Relaxed structures: P63/mmc Mg(0001) on I4/m Ti4O5(001)

15 cells of Mg(0001) on 3 of Ti4O5(001), with [11-20] along [110]; the film is strained by +2.8% and −1.1% in the plane and −0.3% along its normal. The learned potential PET-MAD placed the film on the substrate, for up to three pairs of terminations. DFT then relaxed up to 6 Å on each side of the interface, with the rest of the substrate held and the rest of the film rigid, and the same atoms of each slab alone.

The interface (Mg75O90Ti72), relaxed in r2SCAN+rVV10:
237
Lattice="6.5905 6.5905 0 -13.1809 6.5905 0 0 0 38.4" pbc="T T F"
O -0.625 2.101 7.689
O -3.309 3.294 7.678
O 3.282 3.294 7.678
O -6.001 4.484 7.679
O 0.589 4.484 7.679
O -8.676 5.875 7.683
O -2.086 5.875 7.683
O 4.505 5.875 7.683
O -11.118 7.3 7.68
O -4.528 7.3 7.68
O 2.063 7.3 7.68
O -7.215 8.691 7.689
O -0.625 8.691 7.689
O -3.309 9.884 7.678
O -6.001 11.074 7.679
Ti -2.495 1.274 7.946
Ti 1.371 2.575 7.923
Ti -7.986 4.013 7.924
Ti -1.395 4.013 7.924
Ti -4.127 5.297 7.949
Ti 2.463 5.297 7.949
Ti -9.086 7.865 7.946
Ti -2.495 7.865 7.946
Ti -5.219 9.165 7.923
Ti 1.371 9.165 7.923
Ti -7.986 10.604 7.924
Ti -4.127 11.888 7.949
Ti -0.79 1.863 9.774
Ti -5.82 4.711 9.763
Ti 0.771 4.711 9.763
Ti -8.502 6.03 9.764
Ti -1.912 6.03 9.764
Ti 4.679 6.03 9.764
Ti -11.288 7.155 9.764
Ti -4.697 7.155 9.764
Ti 1.893 7.155 9.764
Ti -7.38 8.453 9.774
Ti -0.79 8.453 9.774
Ti -5.82 11.301 9.763
O 1.233 2.61 9.854
O -7.845 3.976 9.853
O -1.255 3.976 9.853
O -10.42 5.234 9.937
O -3.829 5.234 9.937
O 2.761 5.234 9.937
O -6.598 6.585 9.85
O -0.007 6.585 9.85
O 6.583 6.585 9.85
O -9.376 7.953 9.93
O -2.786 7.953 9.93
O 3.804 7.953 9.93
O -5.358 9.201 9.854
O 1.233 9.201 9.854
O -7.845 10.566 9.853
Ti -2.561 1.425 11.934
O -0.589 2.01 11.891
Ti -5.181 2.635 11.943
Ti 1.41 2.635 11.943
Ti -1.42 3.954 11.945
O -6.012 4.576 11.89
O 0.578 4.576 11.89
Ti -4.037 5.154 11.945
Ti 2.553 5.154 11.945
O -8.652 5.95 11.905
O -2.061 5.95 11.905
O 4.529 5.95 11.905
O -11.129 7.228 11.904
O -4.538 7.228 11.904
O 2.052 7.228 11.904
Ti -9.151 8.016 11.934
Ti -2.561 8.016 11.934
O -7.179 8.601 11.891
O -0.589 8.601 11.891
Ti -5.181 9.225 11.943
Ti -8.011 10.544 11.945
Ti -1.42 10.544 11.945
O -6.012 11.166 11.89
Ti -4.037 11.745 11.945
O -3.299 3.291 11.962
O 3.292 3.291 11.962
O -3.299 9.881 11.962
Ti -0.742 1.871 13.929
Ti -5.852 4.718 13.923
Ti 0.725 4.701 13.936
Ti 4.733 5.874 13.941
Ti -4.744 7.288 13.944
Ti -7.327 8.476 13.927
Ti -0.724 8.461 13.948
Ti -5.858 11.29 13.928
O -5.339 2.681 14
O 1.238 2.677 14.005
O -1.252 3.905 14.008
O -10.482 5.332 14.009
O -3.881 5.341 14.001
O 2.702 5.324 13.996
Ti -8.463 5.87 13.954
Ti -1.863 5.89 13.954
O -6.605 6.589 13.983
O 0.003 6.583 13.985
Ti -11.323 7.293 13.952
Ti 1.865 7.287 13.961
O -9.295 7.833 14.001
O -2.707 7.848 13.987
O 3.882 7.831 13.996
O -5.353 9.265 14.016
O -7.836 10.494 14.018
O -1.242 10.487 14.003
O -6.591 13.173 13.985
O -0.626 2.058 16.018
O -5.967 4.521 16.012
O 0.596 4.531 16.042
O -8.643 5.979 16.022
O -2.037 5.995 16.028
O 4.516 5.975 16.007
O -11.128 7.187 16.019
O -4.52 7.195 16.007
O 2.034 7.173 16.028
O -7.195 8.64 16.025
O -0.594 8.637 16.044
O -5.991 11.12 16.023
Ti -2.604 1.405 16.105
Ti 1.407 2.576 16.098
O -3.296 3.291 16.054
Ti -1.424 4.012 16.114
Ti -3.992 5.175 16.106
Ti 2.573 5.151 16.096
Ti -9.175 7.997 16.124
Ti -2.571 8.015 16.085
Ti -5.179 9.173 16.132
Ti 1.423 9.156 16.094
O -9.89 9.868 16.057
O -3.296 9.887 16.058
Ti -8.009 10.59 16.136
Ti -1.413 10.589 16.091
Ti -4.006 11.76 16.132
O -6.563 6.611 17.974
O -0.006 6.585 18.044
O -6.614 13.153 17.98
Ti -0.751 1.838 18.092
O -5.258 2.691 18.106
O 1.181 2.672 18.103
O -7.777 3.916 18.093
O -1.341 3.888 18.134
Ti 0.637 4.689 18.123
Ti -5.848 4.753 18.084
O 2.665 5.259 18.113
O -3.9 5.394 18.115
Ti 4.715 5.813 18.087
Ti -8.425 5.901 18.087
Ti -1.901 5.917 18.105
Ti 1.893 7.239 18.104
Ti -11.355 7.286 18.081
Ti -4.709 7.355 18.088
O 3.895 7.776 18.122
O -9.339 7.868 18.142
O -2.664 7.898 18.119
Ti -7.343 8.457 18.104
Ti -0.652 8.482 18.132
Ti -5.835 11.299 18.103
O -10.44 5.316 18.154
O -5.337 9.295 18.169
O -7.84 10.461 18.166
Mg -4.804 2.661 20.207
Mg -1.787 3.962 20.293
Mg -10.191 5.115 20.306
Mg 2.6 5.056 20.283
Mg -9.608 8.126 20.269
Mg -2.566 8.054 20.351
Mg -5.292 9.227 20.37
Mg -7.872 10.526 20.371
Mg 0.836 2.652 20.495
Mg -7.402 3.953 20.505
Mg -4.357 5.647 20.534
Mg 4.216 7.532 20.46
Mg 0.048 6.588 20.58
Mg -6.236 12.942 20.63
Mg -7.061 6.877 20.668
Mg 2.707 3.236 22.96
Mg 4.823 5.513 23.044
Mg -4.478 7.845 23.043
Mg -2.37 10.114 23.05
Mg -5.363 11.078 23.036
Mg -0.349 4.153 23.102
Mg 1.813 6.355 23.129
Mg -9.688 6.654 23.068
Mg -7.492 8.85 23.058
Mg 0.782 9.281 23.146
Mg -2.632 1.992 23.193
Mg -3.477 4.848 23.212
Mg -6.601 5.644 23.248
Mg -1.392 7.093 23.212
Mg 0.436 1.113 23.251
Mg -0.866 2.26 25.722
Mg -3.941 3.139 25.722
Mg -7.017 4.017 25.722
Mg 1.331 4.457 25.722
Mg -1.744 5.335 25.722
Mg -4.82 6.214 25.722
Mg 3.528 6.653 25.722
Mg -7.896 7.093 25.722
Mg 0.452 7.532 25.722
Mg -10.971 7.971 25.722
Mg -2.623 8.411 25.722
Mg -5.699 9.29 25.722
Mg -8.774 10.168 25.722
Mg -3.502 11.486 25.722
Mg -6.577 12.365 25.722
Mg 0.42 0.971 28.308
Mg -2.656 1.849 28.308
Mg 2.617 3.167 28.308
Mg -0.459 4.046 28.308
Mg -3.534 4.925 28.308
Mg 4.814 5.364 28.308
Mg -6.61 5.804 28.308
Mg 1.738 6.243 28.308
Mg -9.685 6.682 28.308
Mg -1.337 7.122 28.308
Mg -4.413 8 28.308
Mg -7.489 8.879 28.308
Mg 0.859 9.319 28.308
Mg -2.216 10.197 28.308
Mg -5.292 11.076 28.308
Mg -0.866 2.26 30.913
Mg -3.942 3.139 30.913
Mg -7.017 4.018 30.913
Mg 1.331 4.457 30.913
Mg -1.745 5.336 30.913
Mg -4.821 6.215 30.913
Mg 3.527 6.654 30.913
Mg -7.896 7.093 30.913
Mg 0.452 7.533 30.913
Mg -10.972 7.972 30.913
Mg -2.624 8.412 30.913
Mg -5.699 9.29 30.913
Mg -8.775 10.169 30.913
Mg -3.502 11.487 30.913
Mg -6.578 12.366 30.913

The strained slab of P63/mmc Mg(0001) alone (Mg75), relaxed in r2SCAN+rVV10:
75
Lattice="6.5905 6.5905 0 -13.1809 6.5905 0 0 0 24" pbc="T T F"
Mg -0.897 2.277 6.815
Mg -3.97 3.153 6.814
Mg -7.047 4.032 6.814
Mg 1.302 4.477 6.815
Mg -1.774 5.351 6.812
Mg -4.85 6.23 6.817
Mg 3.497 6.671 6.813
Mg -7.922 7.109 6.814
Mg 0.419 7.55 6.814
Mg -10.999 7.991 6.814
Mg -2.652 8.427 6.814
Mg -5.731 9.312 6.812
Mg -8.801 10.185 6.813
Mg -3.531 11.505 6.816
Mg -6.605 12.387 6.81
Mg 0.385 0.995 9.418
Mg -2.689 1.875 9.42
Mg 2.585 3.191 9.419
Mg -0.492 4.07 9.418
Mg -3.568 4.948 9.417
Mg 4.778 5.389 9.415
Mg -6.645 5.826 9.419
Mg 1.704 6.269 9.418
Mg -9.719 6.706 9.417
Mg -1.373 7.146 9.419
Mg -4.449 8.025 9.418
Mg -7.523 8.903 9.418
Mg 0.824 9.342 9.418
Mg -2.251 10.221 9.419
Mg -5.327 11.101 9.418
Mg -0.892 2.273 11.999
Mg -3.967 3.152 11.999
Mg -7.043 4.031 11.999
Mg 1.305 4.47 11.999
Mg -1.771 5.349 11.999
Mg -4.846 6.228 11.999
Mg 3.502 6.667 11.999
Mg -7.922 7.106 11.999
Mg 0.426 7.545 11.999
Mg -10.997 7.985 11.999
Mg -2.649 8.424 11.999
Mg -5.725 9.303 11.999
Mg -8.8 10.182 11.999
Mg -3.528 11.5 11.999
Mg -6.604 12.379 11.999
Mg 0.394 0.984 14.585
Mg -2.682 1.863 14.585
Mg 2.591 3.181 14.585
Mg -0.485 4.059 14.585
Mg -3.561 4.938 14.585
Mg 4.787 5.378 14.585
Mg -6.636 5.817 14.585
Mg 1.712 6.256 14.585
Mg -9.712 6.696 14.585
Mg -1.364 7.135 14.585
Mg -4.439 8.014 14.585
Mg -7.515 8.893 14.585
Mg 0.833 9.332 14.585
Mg -2.243 10.211 14.585
Mg -5.318 11.089 14.585
Mg -0.892 2.274 17.19
Mg -3.968 3.152 17.19
Mg -7.044 4.031 17.19
Mg 1.304 4.471 17.19
Mg -1.771 5.349 17.19
Mg -4.847 6.228 17.19
Mg 3.501 6.667 17.19
Mg -7.922 7.107 17.19
Mg 0.426 7.546 17.19
Mg -10.998 7.986 17.19
Mg -2.65 8.425 17.19
Mg -5.726 9.304 17.19
Mg -8.801 10.182 17.19
Mg -3.529 11.5 17.19
Mg -6.604 12.379 17.19
